Relaxed surfaces of Mg4Zn3O7 (P63)

Miller indices refer to the conventional cell with roughly a = 8.6 Å, c = 5.1 Å. A slab's termination, or an adsorbate's site, needn't be the most stable one. Unless it was free, the lattice is the bulk crystal's, which may come from another functional.

A (10-10) slab (16 Mg, 28 O and 12 Zn atoms), relaxed in r2SCAN with the first 24 atoms held:
56
Lattice="5.1414 0 0 0 8.6168 0 0 0 28.5423" pbc="T T F"
O 1.985 6.141 11.418
Mg 0.006 6.172 11.42
Zn 2.568 7.993 11.783
O 4.556 8.002 11.794
Mg 0.006 3.081 12.522
O 1.985 3.099 12.496
O 4.555 4.931 12.835
Mg 2.577 4.945 12.864
O 1.968 0 13.566
Mg 5.127 0 13.566
O 4.556 1.842 13.92
Zn 2.568 1.856 13.918
O 1.985 5.536 14.635
Zn 5.138 5.541 14.622
Zn 2.568 7.384 14.998
O 4.556 7.39 14.985
O 1.985 2.466 15.7
Zn 5.138 2.452 15.702
Mg 2.556 4.308 16.054
O 4.538 4.308 16.054
Mg 0.006 7.98 16.757
O 1.985 7.994 16.785
Mg 2.577 1.227 17.098
O 4.555 1.21 17.124
O 1.946 1.237 7.179
Zn 0.115 1.407 7.404
O 4.51 3.108 7.559
Zn 2.669 2.869 7.721
O 1.958 6.758 8.275
Zn 0.132 6.869 8.5
Mg 2.55 8.56 8.489
O 4.516 0.013 8.565
Mg 0.009 3.723 9.272
O 1.974 3.692 9.341
Mg 2.573 5.544 9.607
O 4.536 5.54 9.671
O 1.991 0.602 10.33
Zn 0.008 0.644 10.392
Mg 2.575 2.432 10.744
O 4.559 2.492 10.73
O 1.987 4.917 17.832
Zn 5.135 4.94 17.837
Mg 2.578 6.751 18.188
O 4.56 6.788 18.222
Mg 0.001 1.826 18.906
O 1.977 1.802 18.883
Zn 2.57 3.645 19.245
O 4.555 3.666 19.244
O 1.979 7.389 19.998
Mg 5.132 7.418 20.072
Mg 2.661 0.575 20.202
O 4.542 0.623 20.276
Mg 0.074 4.386 20.913
O 1.959 4.21 21.014
Zn 2.697 5.937 21.079
O 4.531 6.087 21.343

A (12-30) slab (32 Mg, 56 O and 24 Zn atoms), relaxed in r2SCAN:
112
Lattice="5.1414 0 0 0 22.7979 0 0 0 23.7619" pbc="T T F"
O 1.975 3.255 7.235
O 1.976 6.51 7.235
O 1.957 9.76 7.211
O 1.96 13.045 7.244
O 1.957 16.281 7.212
O 1.97 19.553 7.227
Mg 0.099 0.001 7.343
O 1.967 22.792 7.269
Mg 0.081 9.742 7.372
Mg 0.095 13.019 7.437
Mg 0.088 16.317 7.362
Zn 0.164 3.254 7.528
Zn 0.159 6.503 7.534
Zn 0.152 19.553 7.543
Mg 2.563 4.878 8.049
Zn 2.529 11.399 8.029
Zn 2.535 17.905 8.023
Mg 2.565 1.629 8.054
O 4.537 1.611 8.142
Zn 2.537 8.146 8.061
O 4.534 11.373 8.101
Mg 2.565 14.674 8.058
O 4.538 14.679 8.088
O 4.529 17.917 8.149
Mg 2.568 21.168 8.076
O 4.514 4.877 8.164
O 4.533 8.135 8.154
O 4.54 21.197 8.158
O 1.97 1.629 9.989
O 1.974 4.879 9.981
O 1.959 8.127 10.029
Mg 5.133 8.135 10.05
O 1.962 11.4 9.995
Zn 5.137 11.382 10.026
Zn 0 14.667 10.022
O 1.972 14.656 9.972
O 1.942 17.915 10
O 1.969 21.191 10.002
Mg 0 1.641 10.051
Zn 0.005 4.882 10.098
Mg 5.111 17.908 10.055
Mg 5.139 21.177 10.076
Mg 2.557 0.019 10.936
O 4.534 0.016 10.946
Zn 2.549 3.253 10.925
Mg 2.556 6.49 10.924
Mg 2.552 9.777 10.891
Mg 2.54 13.028 10.893
O 4.522 13.029 10.925
Zn 2.541 16.282 10.909
Zn 2.542 19.548 10.914
O 4.535 19.541 10.945
O 4.541 3.248 10.98
O 4.534 6.518 10.977
O 4.529 9.762 10.953
O 4.533 16.278 10.95
O 1.962 0.006 12.812
O 1.952 3.256 12.837
O 1.958 6.522 12.808
O 1.963 9.766 12.785
Mg 5.126 9.794 12.838
O 1.97 13.036 12.782
Zn 5.119 13.031 12.837
O 1.964 16.268 12.816
Mg 5.128 16.265 12.826
O 1.964 19.541 12.817
Zn 5.113 19.534 12.848
Zn 5.111 0.002 12.853
Mg 5.11 3.256 12.869
Mg 5.123 6.507 12.871
Zn 2.571 1.617 13.74
Zn 2.566 4.902 13.736
Mg 2.562 8.15 13.712
O 4.53 8.158 13.733
Zn 2.576 11.402 13.664
Mg 2.57 14.643 13.711
Mg 2.569 17.906 13.686
Mg 2.54 21.174 13.707
O 4.543 1.629 13.79
O 4.533 4.884 13.767
O 4.545 11.405 13.781
O 4.54 14.655 13.773
O 4.54 17.891 13.76
O 4.513 21.167 13.762
O 1.963 8.149 15.608
O 1.943 11.407 15.598
O 1.967 14.673 15.62
O 1.969 17.885 15.604
O 1.958 21.165 15.613
O 1.967 1.605 15.674
Mg 5.136 1.61 15.704
O 1.963 4.911 15.661
Zn 5.099 4.886 15.733
Zn 5.108 8.138 15.701
Mg 5.133 11.406 15.713
Mg 5.136 14.655 15.708
Mg 5.139 17.914 15.686
Zn 5.105 21.177 15.739
Zn 2.729 9.781 16.228
Zn 2.735 13.03 16.234
Zn 2.723 19.529 16.219
Mg 2.666 3.266 16.325
Mg 2.652 6.542 16.39
Mg 2.67 16.283 16.419
Mg 2.659 22.765 16.4
O 4.531 3.239 16.518
O 4.546 9.774 16.526
O 4.546 13.029 16.527
O 4.537 16.29 16.493
O 4.541 19.529 16.535
O 4.527 0.003 16.55
O 4.528 6.524 16.551

A (10-10) slab (16 Mg, 28 O and 12 Zn atoms), relaxed in r2SCAN with the first 24 atoms held:
56
Lattice="5.1414 0 0 0 8.6168 0 0 0 28.5419" pbc="T T F"
O 1.985 0.615 11.42
Zn 5.138 0.623 11.431
Mg 2.577 2.445 11.794
O 4.555 2.476 11.796
O 1.985 6.141 12.474
Mg 0.006 6.172 12.476
Zn 2.568 7.993 12.839
O 4.556 8.002 12.85
Mg 0.006 3.081 13.578
O 1.985 3.099 13.552
Mg 2.577 4.945 13.92
O 4.555 4.931 13.891
O 1.968 0 14.622
Mg 5.127 0 14.622
O 4.556 1.842 14.976
Zn 2.568 1.856 14.974
O 1.985 5.536 15.691
Zn 5.138 5.541 15.678
O 4.556 7.39 16.041
Zn 2.568 7.384 16.054
O 1.985 2.466 16.756
Zn 5.138 2.452 16.758
Mg 2.556 4.308 17.11
O 4.538 4.308 17.11
O 1.959 4.311 7.142
Mg 0.078 4.408 7.266
O 4.529 6.149 7.529
Zn 2.684 5.932 7.732
O 1.965 1.226 8.268
Zn 0.13 1.324 8.509
Zn 2.544 3.035 8.495
O 4.549 3.096 8.538
Zn 0 6.771 9.248
O 1.976 6.775 9.315
Mg 2.559 8.616 9.616
O 4.522 8.61 9.657
Mg 0.004 3.698 10.358
O 1.985 3.683 10.363
Mg 2.574 5.525 10.712
O 4.552 5.533 10.715
Mg 0.001 7.985 17.817
O 1.985 7.978 17.847
Mg 2.578 1.205 18.146
O 4.563 1.223 18.21
O 1.973 4.913 18.876
Zn 5.132 4.908 18.925
O 4.547 6.764 19.249
Mg 2.573 6.732 19.291
O 1.984 1.826 19.976
Mg 0.001 1.877 20.042
Zn 2.72 3.591 20.022
O 4.551 3.702 20.305
Mg 0.075 7.47 20.928
O 1.961 7.392 20.995
Mg 2.66 0.507 21.246
O 4.539 0.569 21.339

A (11-20) slab (24 Mg, 42 O and 18 Zn atoms), relaxed in r2SCAN with the first 32 atoms held:
84
Lattice="5.1414 0 0 0 14.9247 0 0 0 27.2666" pbc="T T F"
Mg 0.006 0.341 11.468
O 1.985 0.339 11.5
Zn 2.568 10.302 11.476
O 4.556 10.303 11.49
Zn 5.138 3.543 12.099
O 1.985 3.556 12.105
Mg 2.577 13.481 12.105
O 4.555 13.507 12.122
Mg 2.577 1.785 12.696
O 4.555 1.756 12.71
O 1.985 6.747 12.717
Zn 5.138 6.758 12.709
Mg 2.556 4.975 13.332
O 4.538 4.975 13.332
O 1.968 9.95 13.332
Mg 5.127 9.95 13.332
O 4.556 8.178 13.947
Zn 2.568 8.166 13.956
Mg 0.006 13.14 13.969
O 1.985 13.168 13.955
O 1.985 1.417 14.542
Mg 0.006 1.443 14.559
Zn 2.568 11.381 14.565
O 4.556 11.369 14.559
O 1.985 4.621 15.174
Zn 5.138 4.623 15.188
Mg 2.577 14.584 15.196
O 4.555 14.586 15.164
Zn 2.568 2.839 15.784
O 4.556 2.841 15.798
Mg 0.006 7.804 15.777
O 1.985 7.801 15.808
O 1.973 7.731 7.23
Mg 0.094 7.684 7.329
O 4.544 6.002 7.846
O 1.985 10.986 7.849
Mg 2.656 6.106 7.901
Zn 0.167 10.921 8.115
Mg 2.572 9.222 8.311
O 4.553 9.183 8.383
O 1.989 14.203 8.461
Zn 0.163 14.139 8.715
Mg 2.572 12.437 8.95
O 1.971 2.511 9.023
O 4.531 12.419 9.035
Mg 0.084 2.468 9.162
Zn 2.543 0.747 9.565
O 4.549 0.723 9.613
Mg 0.008 5.648 9.65
O 1.981 5.682 9.666
Zn 2.561 3.881 10.239
O 1.991 8.872 10.229
O 4.551 3.889 10.251
Mg 0.011 8.873 10.276
Mg 2.575 7.113 10.888
O 4.555 7.102 10.859
Zn 0.027 12.073 10.936
O 1.996 12.084 10.854
Mg 2.586 6.033 16.385
O 4.557 6.046 16.421
Zn 0.001 10.994 16.399
O 1.992 11.04 16.423
O 4.563 9.225 17.033
Mg 2.581 9.259 16.995
O 1.964 14.23 17.013
Zn 5.128 14.246 17.051
O 4.528 12.45 17.612
O 1.939 2.482 17.661
Mg 5.121 2.472 17.712
Mg 2.563 12.492 17.65
Zn 2.709 0.753 17.997
O 4.541 0.71 18.224
O 1.97 5.715 18.264
Mg 5.135 5.678 18.325
Zn 2.723 3.982 18.568
O 4.541 3.922 18.807
O 1.979 8.893 18.88
Mg 5.139 8.869 18.945
Zn 0.111 11.864 19.317
O 4.534 7.127 19.416
Mg 2.665 7.153 19.359
O 1.95 12.125 19.444
Zn 2.692 10.455 19.812
O 4.525 10.324 20.08

A (21-30) slab (32 Mg, 56 O and 24 Zn atoms), relaxed in r2SCAN:
112
Lattice="5.1414 0 0 0 22.7979 0 0 0 26.3128" pbc="T T F"
O 1.956 15.227 7.189
Mg 0.075 15.164 7.279
O 4.527 13.416 7.506
Mg 2.639 13.511 7.572
O 1.945 9.837 7.992
Mg 0.058 9.699 8.138
O 4.516 7.953 8.302
O 1.962 18.322 8.413
Zn 2.676 8.174 8.489
Mg 2.553 16.503 8.517
O 4.536 16.45 8.586
Zn 0.141 18.215 8.659
O 1.938 4.182 8.788
Zn 0.097 4.01 9.03
O 4.507 2.289 9.087
Mg 5.133 12.738 9.213
O 1.964 12.779 9.235
Zn 2.666 2.522 9.256
Zn 2.552 10.929 9.495
O 4.54 10.902 9.504
O 1.961 21.395 9.64
Mg 2.549 19.565 9.743
O 4.51 19.527 9.833
Zn 0.131 21.289 9.894
O 1.966 7.219 10.023
Mg 5.133 7.184 9.955
Mg 2.569 5.357 10.186
O 4.538 5.338 10.269
O 1.973 15.793 10.334
Mg 5.135 15.782 10.384
O 4.54 13.938 10.673
Mg 2.561 13.954 10.703
O 1.949 1.617 10.822
Mg 5.123 1.574 10.773
Zn 2.552 22.543 11.047
O 4.531 22.546 11.119
O 1.974 10.225 11.264
Zn 5.125 10.198 11.264
O 4.546 8.322 11.499
Mg 2.568 8.378 11.507
Zn 0.003 18.825 11.634
O 1.978 18.868 11.556
Zn 2.544 16.995 11.788
O 4.544 16.971 11.827
Mg 5.136 4.623 12.024
O 1.976 4.667 11.966
Zn 2.561 2.803 12.3
O 4.551 2.76 12.26
O 1.97 13.247 12.432
Zn 5.124 13.239 12.425
Mg 2.543 11.397 12.727
O 4.527 11.376 12.742
O 1.97 21.878 12.85
Mg 5.141 21.881 12.865
Mg 2.562 20.008 13.044
O 4.544 20.019 13.073
O 1.974 7.665 13.239
Mg 5.132 7.675 13.269
Mg 2.57 5.802 13.448
O 4.541 5.806 13.463
O 1.956 16.307 13.571
Mg 5.114 16.286 13.585
Zn 2.553 14.444 13.888
O 4.541 14.436 13.881
Zn 5.132 2.083 14.013
O 1.981 2.125 14.053
O 4.547 0.218 14.347
Mg 2.565 0.262 14.289
O 1.973 10.712 14.486
Zn 5.115 10.688 14.525
Zn 2.574 8.858 14.679
O 4.549 8.816 14.757
Mg 5.139 19.306 14.806
O 1.976 19.361 14.813
Zn 2.554 17.485 15.049
O 4.544 17.458 15.049
O 1.961 5.137 15.194
Zn 5.123 5.14 15.265
Mg 2.552 3.312 15.54
O 4.519 3.268 15.491
O 1.969 13.745 15.64
Mg 5.131 13.729 15.61
Mg 2.564 11.901 15.929
O 4.544 11.89 15.979
O 1.968 22.346 16.043
Mg 5.14 22.326 16.126
O 4.537 20.465 16.29
Zn 2.702 6.395 16.419
Mg 2.562 20.499 16.357
O 1.939 8.157 16.48
Mg 5.12 8.118 16.569
O 4.531 6.288 16.672
O 1.97 16.781 16.809
Zn 5.123 16.754 16.817
Zn 0.096 2.363 17.057
Mg 2.562 14.945 17.1
O 4.535 14.904 17.078
O 1.937 2.596 17.226
Zn 2.667 0.875 17.283
O 4.508 0.704 17.525
Zn 2.711 9.468 17.653
O 1.966 11.233 17.727
Mg 5.124 11.18 17.795
Zn 0.105 19.509 17.824
O 4.533 9.361 17.9
O 1.945 19.73 18.011
Mg 2.629 17.984 18.175
O 4.515 17.846 18.321
Mg 0.068 14.172 18.741
O 1.956 14.267 18.807
Mg 2.646 12.519 19.034
O 4.526 12.457 19.124

A (41-50) slab (56 Mg, 98 O and 42 Zn atoms), relaxed in r2SCAN with the first 84 atoms held:
196
Lattice="5.1414 0 0 0 39.4871 0 0 0 27.3893" pbc="T T F"
Mg 0.006 6.573 12.045
Mg 2.577 15.997 12.049
O 1.985 23.507 12.045
O 1.968 0.94 12.066
Mg 5.127 0.94 12.066
Mg 2.577 4.679 12.062
O 4.555 4.698 12.088
O 1.985 6.561 12.074
O 4.556 10.341 12.062
Zn 2.568 10.351 12.071
Mg 0.006 12.208 12.083
O 1.985 12.239 12.08
O 4.555 15.966 12.053
O 1.985 17.865 12.071
Zn 5.138 17.854 12.061
Mg 2.577 21.632 12.087
O 4.555 21.644 12.058
Mg 0.006 23.526 12.07
Mg 2.556 27.265 12.066
O 4.538 27.265 12.066
O 1.985 29.141 12.065
Zn 5.138 29.154 12.061
Zn 2.568 32.906 12.056
O 4.556 32.903 12.07
O 1.985 34.789 12.063
Zn 5.138 34.786 12.077
Zn 2.568 38.538 12.072
O 4.556 38.551 12.067
Zn 2.568 1.889 13.7
O 4.556 1.879 13.69
Mg 0.006 3.746 13.712
O 1.985 3.778 13.708
Mg 2.577 7.536 13.677
O 4.555 7.504 13.681
O 1.985 9.403 13.699
Zn 5.138 9.393 13.69
Mg 2.577 13.17 13.716
O 4.555 13.182 13.687
O 1.985 15.046 13.673
Mg 0.006 15.065 13.698
Mg 2.556 18.803 13.695
O 4.538 18.803 13.695
O 1.985 20.679 13.694
Zn 5.138 20.693 13.689
Zn 2.568 24.444 13.684
O 4.556 24.441 13.698
O 1.985 26.328 13.691
Zn 5.138 26.325 13.705
Zn 2.568 30.077 13.7
O 4.556 30.09 13.696
O 1.968 31.966 13.695
Mg 5.127 31.966 13.695
Mg 2.577 35.704 13.691
O 4.555 35.723 13.716
Mg 0.006 37.599 13.674
O 1.985 37.587 13.703
O 1.985 0.941 15.327
Zn 5.138 0.931 15.318
Mg 2.577 4.709 15.344
O 4.555 4.721 15.315
Mg 0.006 6.603 15.327
O 1.985 6.584 15.302
Mg 2.556 10.342 15.323
O 4.538 10.342 15.323
O 1.985 12.218 15.322
Zn 5.138 12.231 15.318
Zn 2.568 15.983 15.313
O 4.556 15.98 15.326
O 1.985 17.866 15.32
Zn 5.138 17.863 15.333
Zn 2.568 21.615 15.328
O 4.556 21.628 15.324
O 1.968 23.504 15.323
Mg 5.127 23.504 15.323
Mg 2.577 27.243 15.319
O 4.555 27.262 15.345
Mg 0.006 29.137 15.302
O 1.985 29.125 15.331
Zn 2.568 32.915 15.328
O 4.556 32.905 15.319
Mg 0.006 34.772 15.34
O 1.985 34.803 15.336
O 4.555 38.53 15.31
Mg 2.577 38.561 15.306
O 4.535 24.491 7.199
O 1.963 26.399 7.175
O 4.541 30.047 7.223
O 1.969 31.883 7.202
Mg 0.079 26.24 7.307
Mg 2.654 30.13 7.305
Mg 0.089 31.807 7.279
Zn 2.702 24.692 7.432
Mg 5.134 23.435 8.707
Mg 2.567 32.936 8.713
O 1.96 17.945 8.814
O 1.981 23.48 8.775
Zn 2.57 27.284 8.81
O 4.556 27.258 8.81
Mg 0.006 29.117 8.807
O 1.98 29.151 8.836
O 4.548 32.876 8.767
O 4.533 16.039 8.854
Mg 0.074 17.792 8.945
O 4.542 21.611 8.851
Mg 2.662 21.671 8.915
O 1.976 34.752 8.857
Zn 2.698 16.236 9.071
Zn 0.154 34.611 9.068
O 1.964 9.454 10.443
O 1.981 15.014 10.409
Mg 5.132 14.975 10.359
Zn 2.569 18.843 10.44
O 4.554 18.827 10.437
Mg 0.001 20.696 10.428
O 1.977 20.722 10.445
O 4.561 24.409 10.401
Mg 2.579 24.452 10.43
O 1.987 26.316 10.445
Zn 5.137 26.292 10.443
O 4.555 30.091 10.429
O 1.988 31.971 10.407
O 4.522 35.742 10.418
Mg 2.558 35.765 10.372
O 4.53 1.866 10.475
O 1.958 3.764 10.47
O 4.537 7.559 10.502
O 4.548 13.146 10.509
Mg 2.576 30.098 10.464
Mg 0.009 31.958 10.451
O 1.989 37.599 10.499
Zn 2.686 2.051 10.644
Mg 0.075 9.315 10.557
Mg 2.666 13.203 10.557
Zn 0.113 3.58 10.657
Zn 2.692 7.731 10.694
Zn 0.154 37.49 10.674
Zn 0.139 3.637 16.713
Zn 2.683 7.7 16.735
Zn 0.115 9.23 16.747
Zn 2.725 13.279 16.716
O 1.97 3.76 16.886
O 4.528 7.515 16.917
O 1.959 9.415 16.914
O 4.56 13.167 16.893
Mg 2.579 18.812 16.939
Mg 0.003 20.672 16.927
O 4.556 24.44 16.943
Mg 0.01 26.3 16.942
Mg 2.576 30.101 16.932
Zn 0.009 31.924 16.931
O 4.536 35.727 16.937
O 1.972 37.597 16.92
O 4.517 1.89 16.982
Mg 2.548 1.95 17.017
O 1.95 15.027 16.97
Mg 5.127 15.002 17.017
O 4.558 18.799 16.983
O 1.983 20.679 16.96
Zn 2.569 24.459 16.951
O 1.986 26.349 16.966
O 4.561 30.046 16.959
O 1.993 31.978 16.987
Mg 2.572 35.728 17.003
Mg 0.006 37.589 16.978
Zn 2.723 16.158 18.321
Zn 0.132 34.635 18.334
Zn 2.669 38.715 18.349
Zn 0.114 0.732 18.378
O 4.545 16.017 18.53
O 1.958 34.785 18.539
O 4.512 38.518 18.546
O 1.948 0.936 18.556
O 1.976 17.893 18.622
O 4.548 21.617 18.556
Mg 2.574 21.65 18.585
O 1.982 23.511 18.587
Zn 5.135 23.485 18.588
O 4.546 27.234 18.572
Mg 2.576 27.257 18.648
Mg 0.01 29.094 18.622
O 1.978 29.126 18.553
O 4.518 32.894 18.605
Mg 5.135 17.833 18.676
Mg 2.552 32.976 18.667
Zn 0.117 26.079 19.96
Zn 2.676 30.25 19.976
Zn 0.12 31.739 20.001
Mg 2.657 18.96 20.113
Mg 0.08 20.638 20.088
Mg 2.641 24.516 20.105
O 4.537 18.885 20.187
O 1.967 20.721 20.168
O 4.528 24.364 20.225
O 1.957 26.27 20.179
O 4.516 30.041 20.182
O 1.951 31.954 20.2

A (10-10) slab (32 Mg, 56 O and 24 Zn atoms), relaxed in r2SCAN:
112
Lattice="5.1414 0 0 0 17.2336 0 0 0 29.6205" pbc="T T F"
O 1.949 1.27 7.154
Zn 0.12 1.445 7.399
O 4.509 3.142 7.56
Zn 2.668 2.896 7.722
O 1.947 6.862 8.312
O 1.958 15.398 8.269
O 4.515 0.038 8.54
Zn 0.138 15.517 8.522
Mg 2.55 17.199 8.459
Zn 0.106 7.005 8.567
O 4.517 8.741 8.631
Mg 2.629 8.572 8.716
O 1.972 3.737 9.329
Mg 0.003 3.782 9.269
Mg 0.081 12.32 9.437
O 1.962 12.279 9.368
Mg 2.555 14.104 9.549
Mg 2.566 5.588 9.613
O 4.536 14.127 9.626
O 4.538 5.594 9.696
O 1.985 0.647 10.285
Zn 0.002 0.688 10.364
O 1.973 9.255 10.406
Zn 5.127 9.277 10.409
Mg 2.569 2.468 10.733
O 4.554 2.531 10.718
Mg 2.563 11.091 10.747
O 4.536 11.119 10.774
O 1.976 6.139 11.445
O 1.975 14.76 11.38
Mg 5.139 14.794 11.419
Mg 5.14 6.182 11.485
Zn 2.548 16.618 11.697
O 4.55 16.639 11.737
Zn 2.558 7.993 11.811
O 4.546 8.014 11.827
O 1.977 3.1 12.497
Mg 5.141 3.093 12.522
O 1.971 11.719 12.523
Mg 0 11.704 12.556
Mg 2.562 13.572 12.832
O 4.543 13.559 12.82
Mg 2.567 4.942 12.888
O 4.546 4.93 12.878
O 1.962 0.007 13.507
Mg 5.119 0.01 13.527
O 1.956 8.607 13.595
Mg 5.117 8.615 13.601
O 4.549 1.848 13.915
Zn 2.559 1.854 13.917
Zn 2.558 10.468 13.917
O 4.542 10.455 13.928
O 1.975 14.165 14.608
Zn 5.131 14.173 14.607
O 1.976 5.518 14.669
Zn 5.128 5.526 14.673
Zn 2.558 16.016 14.947
Zn 2.56 7.369 15.014
O 4.546 7.377 15.012
O 4.547 16.024 14.952
O 1.979 2.461 15.706
Zn 5.129 2.455 15.704
O 1.971 11.087 15.692
Zn 5.129 11.074 15.703
Mg 2.547 12.927 16.019
O 4.527 12.935 16.026
Mg 2.548 4.299 16.094
O 4.533 4.301 16.114
O 1.975 16.612 16.743
Mg 5.138 16.6 16.733
O 1.972 7.983 16.8
Mg 5.133 7.97 16.788
Mg 2.57 1.215 17.098
O 4.548 1.208 17.123
Mg 2.57 9.838 17.064
O 4.542 9.823 17.098
O 1.976 13.528 17.793
Zn 5.129 13.549 17.809
O 1.98 4.903 17.884
Zn 5.119 4.924 17.923
Mg 2.569 15.36 18.135
Mg 2.568 6.748 18.201
O 4.546 6.782 18.24
O 4.547 15.403 18.176
O 1.966 10.422 18.846
O 1.983 1.777 18.902
Mg 5.14 1.84 18.887
Mg 5.134 10.451 18.874
Zn 2.556 12.265 19.212
O 4.543 12.287 19.215
Zn 2.573 3.62 19.257
O 4.556 3.661 19.335
O 1.968 15.947 19.924
O 1.966 7.415 19.995
Mg 5.137 15.954 20.007
Mg 5.125 7.438 20.071
Mg 2.652 9.222 20.184
O 4.542 0.571 20.292
O 4.532 9.263 20.252
Mg 2.574 0.527 20.352
Mg 0.058 12.97 20.905
O 1.946 12.801 20.989
O 1.945 4.27 21.08
Zn 2.708 6.025 21.098
Zn 2.677 14.537 21.053
Mg 5.121 4.343 21.161
O 4.517 14.68 21.308
O 4.529 6.144 21.352
Zn 0.097 1.413 21.899
O 1.938 1.166 22.06
Zn 2.691 2.863 22.221
O 4.52 3.038 22.467
